Relaxed surfaces of Nb15O37 (C2)

Miller indices refer to the conventional cell with roughly a = 15.3 Å, b = 3.8 Å, c = 24.5 Å, beta = 95.2°. A slab's termination, or an adsorbate's site, needn't be the most stable one. Unless it was free, the lattice is the bulk crystal's, which may come from another functional.

A (111) slab (45 Nb and 111 O atoms), relaxed in r2SCAN with the first 56 atoms held:
156
Lattice="7.8669 0 0 -1.5048 24.9497 0 0 0 25.736" pbc="T T F"
O 3.399 1.952 10.858
O 1.419 5.34 10.951
O 7.296 8.731 11.048
O 5.144 12.165 11.039
O 0.313 12.159 11.809
O 5.997 15.573 11.919
O 4.011 18.966 12.003
O 2.032 22.355 12.094
O 1.544 0.805 12.184
O 7.414 4.206 12.274
O 2.913 11.175 12.285
O 5.395 7.617 12.359
Nb 6.422 11.997 12.367
Nb 1.83 13.308 12.354
O 0.938 14.84 12.44
Nb -0.147 16.758 12.561
O -1.046 18.303 12.594
Nb 5.741 20.181 12.655
O 4.815 21.72 12.689
Nb 3.763 23.577 12.748
O 4.324 0.177 12.78
Nb 3.307 1.989 12.84
O 2.338 3.574 12.873
Nb 1.378 5.314 12.935
O 0.331 6.931 12.955
O 3.573 14.096 13.01
Nb 7.344 8.622 13.051
O 6.212 10.309 13.058
O 1.559 17.47 13.124
O -0.441 20.902 13.21
O 5.433 24.308 13.301
O 4.944 2.764 13.393
O 2.94 6.193 13.494
O 0.942 9.577 13.547
O 6.15 13.35 13.576
Nb 5.018 15.037 13.586
O 4.171 16.734 13.652
Nb 3.125 18.351 13.669
O 2.165 20.091 13.729
Nb 1.196 21.676 13.761
O 0.18 23.489 13.821
Nb 0.741 0.089 13.853
O 7.556 1.946 13.911
Nb 6.629 3.484 13.947
O 5.552 5.364 13.998
Nb 4.649 6.906 14.048
O 3.591 8.843 14.06
Nb 2.719 10.39 14.066
O 1.623 12.513 14.191
O -0.891 16.049 14.24
O 4.957 19.46 14.327
O 2.96 22.861 14.417
O 2.472 1.311 14.507
O 0.492 4.699 14.6
O 6.37 8.09 14.697
O 4.218 11.525 14.688
O 6.387 12.842 7.017
O 1.333 13.081 7.745
Nb -0.43 12.588 8.332
O -0.907 16.249 8.312
O 4.99 19.536 8.444
O 1.849 15.639 8.497
O -0.109 18.922 8.458
O 3.009 22.935 8.532
O 2.514 1.359 8.591
O -0.335 10.631 8.649
O 5.769 22.243 8.572
O 5.253 0.701 8.698
O 0.521 4.738 8.713
O 3.26 4.079 8.8
O 1.358 7.423 8.81
O 6.494 8.025 8.818
O 3.546 11.994 8.84
Nb 2.702 13.952 8.762
Nb 0.654 17.262 8.892
O 4.479 14.741 8.961
Nb 6.529 20.597 8.961
Nb 4.538 23.999 9.06
Nb 4.04 2.398 9.18
Nb 2.126 5.74 9.283
Nb 0.322 9.03 9.399
O 2.4 18.131 9.407
O 0.458 21.426 9.456
O 6.331 24.8 9.502
O 5.789 3.22 9.663
O 6.981 13.874 9.656
O 3.801 6.637 9.789
Nb 5.925 15.613 9.773
O 1.865 9.913 10.041
O 5.011 17.265 10.009
Nb 3.954 18.947 9.952
Nb 1.996 22.256 10.031
Nb 1.538 0.652 10.11
O 3.108 20.711 10.122
Nb 7.419 4.017 10.203
O 4.6 9.448 10.201
O 1.085 24.066 10.205
O 0.557 2.48 10.294
Nb 5.506 7.418 10.277
Nb 3.598 10.914 10.348
O 6.412 5.851 10.417
O 2.328 13.544 10.502
O 0.098 16.791 10.584
O 6.028 20.182 10.685
O 4.05 23.604 10.778
O 4.608 14.854 15.51
O 2.81 18.258 15.633
O 0.895 21.637 15.731
O 0.458 0.062 15.833
O 6.383 3.465 15.934
O 0.034 14.333 15.947
O 4.479 6.837 16.042
O 2.088 10.499 16.011
Nb 0.991 12.834 15.954
O -0.572 11.662 16.108
Nb 5.399 11.421 16.18
O 5.837 17.697 16.213
Nb -0.966 16.204 16.3
O 3.905 21.108 16.306
Nb 4.988 19.563 16.379
O 1.937 24.476 16.39
O 1.439 2.867 16.477
Nb 3.07 22.89 16.471
Nb 2.637 1.242 16.553
Nb 0.664 4.535 16.632
O 7.378 6.3 16.572
Nb 6.46 7.848 16.766
O 5.251 9.725 16.795
O 2.418 13.461 16.981
O 0.559 16.949 16.966
O 6.518 20.345 16.987
O 4.136 2.145 17.109
O 2.201 5.438 17.141
O 4.576 23.736 17.073
Nb 4.108 14.613 17.239
O 0.039 8.872 17.381
O 4.864 12.698 17.406
Nb 2.308 18.011 17.369
Nb 0.404 21.343 17.462
Nb 1.862 9.412 17.606
Nb 6.344 24.665 17.561
Nb 5.893 3.034 17.658
Nb 3.922 6.285 17.733
O 5.861 15.324 17.694
O 3.083 16.143 17.714
O 1.181 19.535 17.821
O 3.944 18.846 17.873
O -0.758 22.907 17.932
O 2.013 22.242 17.97
O 1.571 0.657 18.071
O 6.663 1.326 18.055
O 7.466 4.034 18.164
O 4.693 4.594 18.206
O 2.818 7.836 18.181
O 5.487 7.293 18.301
O 1.856 10.536 18.886

A (111) slab (45 Nb and 111 O atoms), relaxed in r2SCAN with the first 78 atoms held:
156
Lattice="7.8669 0 0 -1.5048 24.9497 0 0 0 25.736" pbc="T T F"
O 6.387 12.842 5.767
O 1.333 13.081 6.495
Nb -0.43 12.588 7.082
O -0.907 16.249 7.062
O 1.849 15.639 7.247
O -0.109 18.922 7.208
O 4.99 19.536 7.194
O 2.514 1.359 7.341
O 5.769 22.243 7.322
O 3.009 22.935 7.282
O 5.253 0.701 7.448
O -0.335 10.631 7.399
O 0.521 4.738 7.463
Nb 2.702 13.952 7.512
O 3.26 4.079 7.55
O 1.358 7.423 7.56
O 6.494 8.025 7.568
O 3.546 11.994 7.59
Nb 0.654 17.262 7.642
O 4.479 14.741 7.711
Nb 6.529 20.597 7.711
Nb 4.538 23.999 7.81
Nb 4.04 2.398 7.93
Nb 2.126 5.74 8.033
Nb 0.322 9.03 8.149
O 2.4 18.131 8.157
O 0.458 21.426 8.206
O 6.331 24.8 8.252
O 5.789 3.22 8.413
O 6.981 13.874 8.406
O 3.801 6.637 8.539
Nb 5.925 15.613 8.523
Nb 3.954 18.947 8.702
O 1.865 9.913 8.791
O 5.011 17.265 8.759
Nb 1.996 22.256 8.781
Nb 1.538 0.652 8.86
O 3.108 20.711 8.872
O 0.557 2.48 9.044
Nb 7.419 4.017 8.953
Nb 5.506 7.418 9.027
O 4.6 9.448 8.951
O 1.085 24.066 8.955
Nb 3.598 10.914 9.098
O 6.412 5.851 9.167
O 2.328 13.544 9.252
O 0.098 16.791 9.334
O 6.028 20.182 9.435
O 4.05 23.604 9.528
O 3.399 1.952 9.608
O 1.419 5.34 9.701
O 7.296 8.731 9.798
O 5.144 12.165 9.789
O 0.313 12.159 10.559
O 5.997 15.573 10.669
O 4.011 18.966 10.753
O 2.032 22.355 10.844
O 1.544 0.805 10.934
O 7.414 4.206 11.024
O 2.913 11.175 11.035
O 5.395 7.617 11.109
Nb 6.422 11.997 11.117
Nb 1.83 13.308 11.104
O 0.938 14.84 11.19
Nb -0.147 16.758 11.311
O -1.046 18.303 11.344
Nb 5.741 20.181 11.405
O 4.815 21.72 11.439
O 4.324 0.177 11.53
Nb 3.763 23.577 11.498
Nb 3.307 1.989 11.59
O 2.338 3.574 11.623
Nb 1.378 5.314 11.685
O 0.331 6.931 11.705
Nb 7.344 8.622 11.801
O 6.212 10.309 11.808
O 3.573 14.096 11.76
O 1.559 17.47 11.874
O -0.446 20.913 11.899
O 4.967 2.767 12.038
O 5.434 24.312 12
O 2.962 6.193 12.19
Nb 5.002 15.128 12.267
O 0.946 9.565 12.361
O 6.145 13.319 12.362
O 4.147 16.754 12.392
Nb 3.08 18.482 12.369
Nb 1.145 21.803 12.447
Nb 0.717 0.165 12.525
O 2.141 20.11 12.465
Nb 6.637 3.499 12.605
O 0.164 23.485 12.557
O 7.553 1.914 12.655
O 5.567 5.326 12.726
Nb 4.686 6.889 12.691
Nb 2.793 10.392 12.844
O 3.59 8.812 12.858
O 1.615 12.52 12.974
O -0.96 16.084 13.016
O 4.927 19.468 13.103
O 2.95 22.857 13.182
O 2.489 1.293 13.254
O 0.504 4.669 13.336
O 6.341 8.088 13.467
O 4.323 11.431 13.59
O 4.646 14.86 14.249
O 2.816 18.263 14.366
O 0.88 21.611 14.449
O 0.466 0.037 14.545
O 6.377 3.431 14.627
O 4.48 6.786 14.736
Nb 0.994 12.843 14.729
O 0.024 14.335 14.702
O 2.107 10.49 14.754
O -0.52 11.646 15.005
O 5.813 17.689 14.989
Nb 5.455 11.399 15.093
Nb 6.872 16.19 15.06
Nb 4.954 19.534 15.15
O 3.868 21.082 15.069
O 1.89 24.433 15.139
O 1.405 2.819 15.202
Nb 3.042 22.855 15.226
Nb 2.606 1.198 15.298
O 7.364 6.25 15.291
Nb 0.64 4.49 15.373
Nb 6.451 7.798 15.511
O 5.287 9.7 15.687
O 2.432 13.464 15.735
O 0.551 16.931 15.704
O 4.106 2.101 15.839
O 6.488 20.319 15.752
O 4.545 23.71 15.816
O 2.17 5.389 15.89
Nb 4.116 14.617 15.96
O 0.046 8.809 16.109
Nb 2.284 17.99 16.079
Nb 0.378 21.315 16.165
Nb 5.873 2.998 16.335
Nb 1.859 9.379 16.33
O 4.869 12.724 16.251
Nb 6.325 24.637 16.255
Nb 3.914 6.244 16.409
O 3.088 16.137 16.449
O 5.86 15.326 16.468
O 1.169 19.511 16.535
O 3.914 18.82 16.638
O -0.775 22.883 16.624
O 6.644 1.295 16.736
O 1.977 22.207 16.72
O 1.534 0.628 16.818
O 7.435 3.996 16.892
O 4.678 4.546 16.878
O 2.825 7.802 16.863
O 5.475 7.22 17.032
O 1.855 10.48 17.629

A (111) slab (45 Nb and 111 O atoms), relaxed in r2SCAN with the first 92 atoms held:
156
Lattice="7.8669 0 0 -1.5048 24.9497 0 0 0 25.736" pbc="T T F"
O 1.856 10.536 5.6
O 5.487 7.293 6.185
O 7.466 4.034 6.322
O 4.693 4.594 6.28
O 2.818 7.836 6.305
O 1.571 0.657 6.415
O 6.663 1.326 6.431
O 2.013 22.242 6.516
O 3.944 18.846 6.613
O -0.758 22.907 6.554
O 1.181 19.535 6.665
Nb 5.893 3.034 6.828
Nb 3.922 6.285 6.753
O 5.861 15.324 6.792
O 3.083 16.143 6.772
Nb 1.862 9.412 6.88
Nb 6.344 24.665 6.925
Nb 0.404 21.343 7.024
O 0.039 8.872 7.105
O 4.864 12.698 7.08
Nb 2.308 18.011 7.117
Nb 4.108 14.613 7.247
O 2.201 5.438 7.345
O 4.136 2.145 7.377
O 4.576 23.736 7.413
O 2.418 13.461 7.505
O 0.559 16.949 7.52
O 6.518 20.345 7.499
Nb 6.46 7.848 7.72
O 5.251 9.725 7.691
Nb 2.637 1.242 7.933
Nb 0.664 4.535 7.854
O 7.378 6.3 7.914
O 1.439 2.867 8.009
Nb 3.07 22.89 8.015
Nb 4.988 19.563 8.107
O 1.937 24.476 8.096
Nb -0.966 16.204 8.186
O 3.905 21.108 8.18
Nb 5.399 11.421 8.306
O 5.837 17.697 8.273
O 4.479 6.837 8.444
O -0.572 11.662 8.378
O 2.088 10.499 8.475
Nb 0.991 12.834 8.532
O 0.034 14.333 8.539
O 6.383 3.465 8.552
O 0.458 0.062 8.653
O 0.895 21.637 8.755
O 2.81 18.258 8.853
O 4.608 14.854 8.976
O 6.37 8.09 9.789
O 4.218 11.525 9.798
O 0.492 4.699 9.886
O 2.472 1.311 9.979
O 2.96 22.861 10.069
O -0.891 16.049 10.246
O 4.957 19.46 10.159
O 1.623 12.513 10.295
Nb 4.649 6.906 10.438
O 3.591 8.843 10.426
Nb 2.719 10.39 10.42
Nb 6.629 3.484 10.539
O 5.552 5.364 10.488
Nb 0.741 0.089 10.633
O 7.556 1.946 10.575
Nb 1.196 21.676 10.725
O 0.18 23.489 10.665
O 4.171 16.734 10.834
Nb 3.125 18.351 10.817
O 2.165 20.091 10.757
O 0.942 9.577 10.939
O 6.15 13.35 10.91
Nb 5.018 15.037 10.9
O 2.94 6.193 10.992
O 4.944 2.764 11.093
O 5.433 24.308 11.185
O -0.441 20.902 11.276
Nb 7.344 8.622 11.435
O 6.212 10.309 11.428
O 1.559 17.47 11.362
O 0.331 6.931 11.531
O 3.573 14.096 11.476
Nb 3.307 1.989 11.646
O 2.338 3.574 11.613
Nb 1.378 5.314 11.55
O 4.324 0.177 11.706
Nb 3.763 23.577 11.738
Nb 5.741 20.181 11.831
O 4.815 21.72 11.797
Nb -0.147 16.758 11.925
O -1.046 18.303 11.892
O 0.868 14.851 11.775
O 5.391 7.593 12.127
Nb 1.771 13.386 12.088
O 7.467 4.165 12.228
O 2.887 11.222 12.215
Nb 6.401 11.998 12.15
O 1.573 0.782 12.33
O 2.046 22.35 12.416
O 4.041 18.956 12.504
O 0.309 12.23 12.749
O 6.034 15.504 12.661
O -0.47 8.727 13.425
O 1.689 5.456 13.505
O 5.142 12.033 13.453
O 3.637 2.069 13.613
O 4.082 23.612 13.71
O 6.055 20.183 13.799
O 2.196 13.911 13.926
O 0.181 16.756 13.882
O 6.511 5.855 14.042
Nb 3.552 10.818 14.083
O 0.645 2.489 14.187
Nb 5.562 7.412 14.202
Nb 7.458 4.009 14.296
O 4.649 9.403 14.289
O 1.14 24.085 14.296
Nb 1.546 0.643 14.382
O 1.914 9.799 14.371
O 3.145 20.733 14.372
O 4.995 17.254 14.492
Nb 3.965 18.947 14.535
Nb 2.011 22.256 14.459
Nb 5.903 15.592 14.729
O 3.933 6.647 14.782
O 5.904 3.236 14.942
O 6.91 13.83 14.888
O 0.477 21.431 15.024
O -1.495 24.794 14.999
Nb 0.367 8.965 15.119
O 2.395 18.169 15.053
Nb 2.233 5.736 15.231
Nb 4.111 2.393 15.343
Nb 4.556 23.97 15.44
O 3.367 12.064 15.46
Nb 6.545 20.582 15.53
O 4.441 14.747 15.561
Nb 0.666 17.265 15.594
O 3.348 4.092 15.738
O 0.61 4.757 15.729
O 1.452 7.417 15.736
O 6.574 8.006 15.673
Nb 2.649 14.026 15.677
O 5.307 0.693 15.815
O 2.57 1.38 15.865
O -0.204 10.597 15.865
O 5.792 22.244 15.922
O -0.104 18.943 16.037
O 5.007 19.539 16.048
O 3.035 22.938 15.972
O 1.84 15.746 16.097
O -0.911 16.266 16.15
Nb -0.418 12.551 16.185
O 1.307 13.165 16.745
O 6.393 12.725 17.509

A (111) slab with F added as an adsorbate (1 F, 45 Nb and 111 O atoms), relaxed in r2SCAN with the first 92 atoms held:
157
Lattice="7.8669 0 0 -1.5048 24.9497 0 0 0 25.736" pbc="T T F"
O 1.856 10.536 5.6
O 5.487 7.293 6.185
O 7.466 4.034 6.322
O 4.693 4.594 6.28
O 2.818 7.836 6.305
O 1.571 0.657 6.415
O 6.663 1.326 6.431
O 2.013 22.242 6.516
O 3.944 18.846 6.613
O -0.758 22.907 6.554
O 1.181 19.535 6.665
Nb 5.893 3.034 6.828
Nb 3.922 6.285 6.753
O 5.861 15.324 6.792
O 3.083 16.143 6.772
Nb 1.862 9.412 6.88
Nb 6.344 24.665 6.925
Nb 0.404 21.343 7.024
O 0.039 8.872 7.105
O 4.864 12.698 7.08
Nb 2.308 18.011 7.117
Nb 4.108 14.613 7.247
O 2.201 5.438 7.345
O 4.136 2.145 7.377
O 4.576 23.736 7.413
O 2.418 13.461 7.505
O 0.559 16.949 7.52
O 6.518 20.345 7.499
Nb 6.46 7.848 7.72
O 5.251 9.725 7.691
Nb 2.637 1.242 7.933
Nb 0.664 4.535 7.854
O 7.378 6.3 7.914
O 1.439 2.867 8.009
Nb 3.07 22.89 8.015
Nb 4.988 19.563 8.107
O 1.937 24.476 8.096
Nb -0.966 16.204 8.186
O 3.905 21.108 8.18
Nb 5.399 11.421 8.306
O 5.837 17.697 8.273
O 4.479 6.837 8.444
O -0.572 11.662 8.378
O 2.088 10.499 8.475
Nb 0.991 12.834 8.532
O 0.034 14.333 8.539
O 6.383 3.465 8.552
O 0.458 0.062 8.653
O 0.895 21.637 8.755
O 2.81 18.258 8.853
O 4.608 14.854 8.976
O 6.37 8.09 9.789
O 4.218 11.525 9.798
O 0.492 4.699 9.886
O 2.472 1.311 9.979
O 2.96 22.861 10.069
O -0.891 16.049 10.246
O 4.957 19.46 10.159
O 1.623 12.513 10.295
Nb 4.649 6.906 10.438
O 3.591 8.843 10.426
Nb 2.719 10.39 10.42
Nb 6.629 3.484 10.539
O 5.552 5.364 10.488
Nb 0.741 0.089 10.633
O 7.556 1.946 10.575
Nb 1.196 21.676 10.725
O 0.18 23.489 10.665
O 4.171 16.734 10.834
Nb 3.125 18.351 10.817
O 2.165 20.091 10.757
O 0.942 9.577 10.939
O 6.15 13.35 10.91
Nb 5.018 15.037 10.9
O 2.94 6.193 10.992
O 4.944 2.764 11.093
O 5.433 24.308 11.185
O -0.441 20.902 11.276
Nb 7.344 8.622 11.435
O 6.212 10.309 11.428
O 1.559 17.47 11.362
O 0.331 6.931 11.531
O 3.573 14.096 11.476
Nb 3.307 1.989 11.646
O 2.338 3.574 11.613
Nb 1.378 5.314 11.55
O 4.324 0.177 11.706
Nb 3.763 23.577 11.738
Nb 5.741 20.181 11.831
O 4.815 21.72 11.797
Nb -0.147 16.758 11.925
O -1.046 18.303 11.892
O 0.878 14.846 11.79
O 5.38 7.605 12.112
Nb 1.769 13.374 12.1
O 7.451 4.177 12.207
O 2.878 11.221 12.209
Nb 6.392 11.998 12.152
O 1.564 0.795 12.308
O 2.012 22.337 12.377
O 4.033 18.941 12.476
O 6.053 15.486 12.637
O 0.306 12.224 12.743
O -0.476 8.728 13.415
O 5.119 12.038 13.436
O 1.685 5.472 13.487
O 3.57 2.135 13.59
O 3.912 23.531 13.706
O 6.038 20.064 13.767
O 2.241 13.849 13.931
O 0.212 16.745 13.865
O 6.47 5.87 13.987
Nb 3.537 10.811 14.086
O 0.536 2.495 14.154
Nb 5.524 7.415 14.189
Nb 1.457 0.594 14.336
Nb 7.375 4.007 14.289
O 4.641 9.402 14.262
O 1.023 24.066 14.298
O 1.893 9.809 14.372
O 5.021 17.197 14.437
O 3.18 20.702 14.354
Nb 2.131 22.229 14.422
Nb 4.069 18.887 14.562
Nb 5.954 15.537 14.741
O 3.89 6.663 14.76
O 6.939 13.779 14.849
O 6.209 24.784 14.798
O 5.791 3.3 14.933
O 0.537 21.36 14.943
Nb 0.347 8.956 15.124
O 2.467 18.119 15.085
Nb 2.187 5.747 15.235
Nb 3.986 2.442 15.335
O 3.407 12.02 15.492
Nb -1.215 20.58 15.456
O 4.486 14.703 15.577
Nb 0.747 17.244 15.578
Nb 4.478 24.116 15.595
O 5.123 0.805 15.713
O 0.541 4.793 15.691
O 6.551 8 15.657
Nb 2.689 13.989 15.692
O 5.833 22.118 15.748
O 2.442 1.435 15.813
O 3.255 4.164 15.802
O 1.427 7.438 15.766
O -0.222 10.579 15.89
O 5.075 19.454 16.028
O 2.987 22.954 15.969
O 1.892 15.682 16.107
O -0.867 16.202 16.125
O -0.012 18.848 16.071
Nb -0.399 12.53 16.19
O 1.334 13.119 16.74
F 5.127 24.166 17.344
O 6.409 12.744 17.504

A (111) slab with F added as an adsorbate (1 F, 45 Nb and 111 O atoms), relaxed in r2SCAN with the first 78 atoms held:
157
Lattice="7.8669 0 0 -1.5048 24.9497 0 0 0 25.736" pbc="T T F"
O 6.387 12.842 5.767
O 1.333 13.081 6.495
Nb -0.43 12.588 7.082
O -0.907 16.249 7.062
O 1.849 15.639 7.247
O -0.109 18.922 7.208
O 4.99 19.536 7.194
O 2.514 1.359 7.341
O 5.769 22.243 7.322
O 3.009 22.935 7.282
O 5.253 0.701 7.448
O -0.335 10.631 7.399
O 0.521 4.738 7.463
Nb 2.702 13.952 7.512
O 3.26 4.079 7.55
O 1.358 7.423 7.56
O 6.494 8.025 7.568
O 3.546 11.994 7.59
Nb 0.654 17.262 7.642
O 4.479 14.741 7.711
Nb 6.529 20.597 7.711
Nb 4.538 23.999 7.81
Nb 4.04 2.398 7.93
Nb 2.126 5.74 8.033
Nb 0.322 9.03 8.149
O 2.4 18.131 8.157
O 0.458 21.426 8.206
O 6.331 24.8 8.252
O 5.789 3.22 8.413
O 6.981 13.874 8.406
O 3.801 6.637 8.539
Nb 5.925 15.613 8.523
Nb 3.954 18.947 8.702
O 1.865 9.913 8.791
O 5.011 17.265 8.759
Nb 1.996 22.256 8.781
Nb 1.538 0.652 8.86
O 3.108 20.711 8.872
O 0.557 2.48 9.044
Nb 7.419 4.017 8.953
Nb 5.506 7.418 9.027
O 4.6 9.448 8.951
O 1.085 24.066 8.955
Nb 3.598 10.914 9.098
O 6.412 5.851 9.167
O 2.328 13.544 9.252
O 0.098 16.791 9.334
O 6.028 20.182 9.435
O 4.05 23.604 9.528
O 3.399 1.952 9.608
O 1.419 5.34 9.701
O 7.296 8.731 9.798
O 5.144 12.165 9.789
O 0.313 12.159 10.559
O 5.997 15.573 10.669
O 4.011 18.966 10.753
O 2.032 22.355 10.844
O 1.544 0.805 10.934
O 7.414 4.206 11.024
O 2.913 11.175 11.035
O 5.395 7.617 11.109
Nb 6.422 11.997 11.117
Nb 1.83 13.308 11.104
O 0.938 14.84 11.19
Nb -0.147 16.758 11.311
O -1.046 18.303 11.344
Nb 5.741 20.181 11.405
O 4.815 21.72 11.439
O 4.324 0.177 11.53
Nb 3.763 23.577 11.498
Nb 3.307 1.989 11.59
O 2.338 3.574 11.623
Nb 1.378 5.314 11.685
O 0.331 6.931 11.705
Nb 7.344 8.622 11.801
O 6.212 10.309 11.808
O 3.573 14.096 11.76
O 1.559 17.47 11.874
O -0.439 20.902 11.883
O 4.973 2.767 12.015
O 5.42 24.298 12.056
O 2.954 6.203 12.178
Nb 5.001 15.129 12.268
O 0.942 9.568 12.36
O 6.147 13.318 12.361
O 4.153 16.75 12.392
Nb 3.074 18.491 12.372
Nb 1.127 21.82 12.44
O 2.156 20.104 12.452
Nb 0.698 0.169 12.633
Nb 6.633 3.497 12.602
O 0.173 23.467 12.569
O 7.551 1.918 12.651
O 5.557 5.332 12.696
Nb 4.683 6.89 12.695
Nb 2.79 10.399 12.848
O 3.584 8.821 12.858
O 1.617 12.526 12.97
O -0.949 16.076 13.009
O 4.946 19.461 13.093
O 2.509 1.306 13.241
O 2.95 22.849 13.169
O 0.506 4.679 13.315
O 6.329 8.1 13.45
O 4.322 11.446 13.583
O 4.645 14.849 14.249
O 2.836 18.242 14.361
O 0.947 21.524 14.419
O 0.591 0.088 14.568
O 6.366 3.51 14.587
O 4.467 6.796 14.724
O 2.096 10.518 14.748
Nb 1.011 12.837 14.731
O 0.037 14.329 14.698
O -0.518 11.652 14.997
O 5.846 17.685 14.959
O 3.947 21.097 15.035
Nb 5.459 11.413 15.081
Nb -0.959 16.194 15.054
Nb 5.012 19.55 15.143
O 1.955 24.456 15.135
O 1.385 2.842 15.191
O 7.35 6.276 15.247
Nb 3.116 22.895 15.183
Nb 2.547 1.184 15.284
Nb 0.599 4.5 15.389
Nb 6.43 7.806 15.513
O 5.278 9.722 15.666
O 2.448 13.478 15.729
O 0.593 16.93 15.684
O 6.568 20.284 15.739
O 4.654 23.737 15.657
O 4.038 2.164 15.799
O 2.122 5.433 15.901
Nb 4.146 14.605 15.965
O 0.021 8.828 16.114
Nb 2.348 17.956 16.086
Nb 0.492 21.254 16.148
Nb 5.814 2.998 16.278
Nb 1.829 9.407 16.335
O 4.883 12.737 16.261
Nb 3.871 6.258 16.404
O 5.887 15.334 16.456
O 3.118 16.134 16.49
O -0.645 22.82 16.527
Nb 6.364 24.528 16.482
O 6.617 1.402 16.57
O 3.973 18.819 16.616
O 1.239 19.464 16.589
O 2.07 22.185 16.672
O 1.559 0.625 16.839
O 7.381 4.055 16.869
O 4.61 4.61 16.895
O 2.807 7.854 16.868
O 5.455 7.25 17.018
O 1.821 10.525 17.622
F 5.765 24.35 18.242
